Relaxed structures: Fm-3m Pt(100) on P21/c SrNb2O6(101)

10 cells of Pt(100) on 1 of SrNb2O6(101), with [011] along [010]; the film is strained by +0.4% and −3.2% in the plane and +2.2% along its normal. The learned potential PET-MAD placed the film on the substrate, for up to three pairs of terminations. DFT then relaxed up to 6 Å on each side of the interface, with the rest of the substrate held and the rest of the film rigid, and the same atoms of each slab alone.

The interface (Nb24O72Pt60Sr12), relaxed in r2SCAN+rVV10:
168
Lattice="5.5864 0 0 0 13.4617 0 0 0 44.8" pbc="T T F"
O 3.034 0.455 7.222
O 4.657 6.915 7.645
O 0.658 4.103 8.066
O 3.691 10.935 8.162
O 1.752 8.815 8.254
Sr 2.811 5.279 8.645
Nb 2.613 1.32 8.662
O 3.663 2.916 8.721
Nb 0.166 7.807 8.729
O 0.697 1.449 8.909
Sr 5.271 12.523 9.156
Nb 2.904 9.946 9.389
Nb 5.558 3.25 9.459
O 4.668 8.914 9.732
O 0.957 6.524 9.791
O 3.136 0.128 9.98
O 1.516 11.08 10.091
O 4.479 4.789 10.397
O 1.304 3.925 10.659
O 3.954 11.172 10.888
O 2.469 8.633 11.176
O 4.81 2.101 11.275
O 0.781 13.227 11.496
Nb 0.229 5.597 11.568
Nb 2.584 12.289 11.595
Sr 0.175 9.726 11.924
O 4.845 7.161 12.016
O 2.072 6.016 12.205
Sr 3.04 3.604 12.376
Nb 5.392 0.97 12.603
Nb 2.94 7.653 12.675
O 3.576 13.447 12.693
O 1.998 11.125 12.936
O 5.401 4.557 13.044
O 1.228 2.045 13.306
O 4.015 9.247 13.63
O 1.571 8.473 13.733
O 4.359 2.213 14.057
O 0.185 13.163 14.319
O 3.589 6.595 14.427
Nb 0.193 3.32 14.723
O 2.009 4.271 14.689
Nb 2.64 10.111 14.661
Sr 2.595 0.672 15.011
O 3.548 11.686 15.189
O 0.755 10.549 15.316
Sr 5.388 8.102 15.495
O 4.802 4.503 15.816
Nb 2.986 5.454 15.783
Nb 5.433 12.124 15.844
O 0.795 2.179 16.078
O 2.978 9.072 16.186
O 1.566 6.56 16.448
O 4.364 0.301 16.772
O 1.222 12.988 16.875
O 4.021 6.729 17.199
O 2.608 4.217 17.461
O 4.791 11.11 17.569
Nb 0.153 1.165 17.803
O 0.784 8.787 17.831
Nb 2.6 7.836 17.865
Sr 0.198 5.188 18.153
O 4.831 2.741 18.331
O 2.038 1.603 18.458
Sr 2.991 12.617 18.636
Nb 5.394 9.97 18.924
Nb 2.946 3.179 18.986
O 3.577 9.018 18.958
O 1.998 6.695 19.22
O 5.401 0.127 19.328
O 1.228 11.076 19.59
O 4.015 4.817 19.914
O 1.571 4.043 20.017
O 4.359 11.245 20.341
O 0.206 8.703 20.583
O 3.589 2.172 20.713
Nb 2.632 5.653 20.957
Nb 0.18 12.378 21.003
O 2.002 13.317 21.001
Sr 2.58 9.697 21.275
O 3.542 7.24 21.491
O 0.738 6.081 21.616
Sr 5.388 3.676 21.806
O 4.776 0.066 22.108
Nb 2.978 1.067 22.079
Nb 5.419 7.674 22.096
O 0.839 11.241 22.344
O 2.975 4.642 22.471
O 1.563 2.15 22.745
O 4.357 9.28 22.974
O 1.191 8.549 23.144
O 4.035 2.287 23.461
O 2.528 13.385 23.895
O 4.829 6.732 23.954
Nb 0.116 10.205 23.983
Nb 2.643 3.403 24.221
O 0.798 4.292 24.187
O 4.594 11.745 24.27
Sr 0.185 0.833 24.478
O 2.083 10.485 24.653
Sr 3.016 8.185 24.841
O 3.695 4.592 25.16
Nb 5.517 5.571 25.231
Nb 2.872 12.099 25.165
O 2.076 2.236 25.545
O 5.185 9.458 25.593
O 1.405 6.589 25.783
O 0.992 12.565 26.065
Pt 4.73 12.607 27.074
Pt 2.032 1.812 27.533
Pt 4.783 9.903 27.539
Pt 4.868 4.457 27.645
Pt 4.82 1.77 27.718
Pt 4.746 7.121 27.728
Pt 2.011 7.184 27.652
Pt 2.22 12.579 27.69
Pt 2.018 4.462 27.83
Pt 2.026 9.861 27.759
Pt 0.657 0.408 29.563
Pt 3.44 0.412 29.626
Pt 0.601 11.225 29.596
Pt 3.493 11.176 29.607
Pt 0.627 3.079 29.689
Pt 3.422 3.09 29.688
Pt 0.593 5.806 29.711
Pt 3.401 5.787 29.71
Pt 0.569 8.527 29.657
Pt 3.354 8.477 29.651
Pt 4.807 1.738 31.629
Pt 4.778 7.158 31.635
Pt 1.994 9.845 31.649
Pt 4.782 9.845 31.645
Pt 2.022 12.523 31.591
Pt 4.827 12.523 31.605
Pt 2.008 1.736 31.68
Pt 2.008 4.443 31.657
Pt 4.801 4.439 31.685
Pt 1.981 7.151 31.674
Pt 0.605 0.408 33.642
Pt 3.398 0.408 33.642
Pt 0.605 3.101 33.642
Pt 3.398 3.101 33.642
Pt 0.605 5.793 33.642
Pt 3.398 5.793 33.642
Pt 0.605 8.485 33.642
Pt 3.398 8.485 33.642
Pt 0.605 11.178 33.642
Pt 3.398 11.178 33.642
Pt 2.002 1.754 35.644
Pt 4.795 1.754 35.644
Pt 2.002 4.446 35.644
Pt 4.795 4.446 35.644
Pt 2.002 7.138 35.644
Pt 4.795 7.138 35.644
Pt 2.002 9.831 35.644
Pt 4.795 9.831 35.644
Pt 2.002 12.523 35.644
Pt 4.795 12.523 35.644
Pt 0.605 0.41 37.598
Pt 3.398 0.41 37.598
Pt 0.605 3.102 37.598
Pt 3.398 3.102 37.598
Pt 0.605 5.795 37.598
Pt 3.398 5.795 37.598
Pt 0.605 8.487 37.598
Pt 3.398 8.487 37.598
Pt 0.605 11.179 37.598
Pt 3.398 11.179 37.598

The strained slab of Fm-3m Pt(100) alone (Pt60), relaxed in r2SCAN+rVV10:
60
Lattice="5.5864 0 0 0 13.4617 0 0 0 23.04" pbc="T T F"
Pt 1.982 1.765 6.585
Pt 4.775 1.765 6.585
Pt 1.982 4.457 6.585
Pt 4.776 4.457 6.585
Pt 1.98 7.149 6.585
Pt 4.773 7.149 6.585
Pt 1.979 9.842 6.585
Pt 4.772 9.842 6.585
Pt 1.98 12.534 6.585
Pt 4.774 12.534 6.585
Pt 0.584 0.418 8.534
Pt 3.378 0.418 8.534
Pt 0.585 3.11 8.534
Pt 3.378 3.11 8.534
Pt 0.584 5.803 8.534
Pt 3.378 5.803 8.534
Pt 0.583 8.495 8.534
Pt 3.376 8.495 8.534
Pt 0.583 11.187 8.534
Pt 3.377 11.187 8.534
Pt 1.981 1.763 10.519
Pt 4.774 1.763 10.519
Pt 1.981 4.455 10.52
Pt 4.775 4.455 10.519
Pt 1.98 7.147 10.52
Pt 4.774 7.147 10.519
Pt 1.98 9.84 10.519
Pt 4.773 9.84 10.519
Pt 1.98 12.532 10.52
Pt 4.774 12.532 10.519
Pt 0.585 0.415 12.518
Pt 3.378 0.415 12.518
Pt 0.585 3.108 12.518
Pt 3.378 3.108 12.518
Pt 0.585 5.8 12.518
Pt 3.378 5.8 12.518
Pt 0.585 8.492 12.518
Pt 3.378 8.492 12.518
Pt 0.585 11.185 12.518
Pt 3.378 11.185 12.518
Pt 1.981 1.761 14.52
Pt 4.774 1.761 14.52
Pt 1.981 4.453 14.52
Pt 4.774 4.453 14.52
Pt 1.981 7.146 14.52
Pt 4.774 7.146 14.52
Pt 1.981 9.838 14.52
Pt 4.774 9.838 14.52
Pt 1.981 12.53 14.52
Pt 4.774 12.53 14.52
Pt 0.585 0.417 16.473
Pt 3.378 0.417 16.473
Pt 0.585 3.109 16.473
Pt 3.378 3.109 16.473
Pt 0.585 5.802 16.473
Pt 3.378 5.802 16.473
Pt 0.585 8.494 16.473
Pt 3.378 8.494 16.473
Pt 0.585 11.186 16.473
Pt 3.378 11.186 16.473
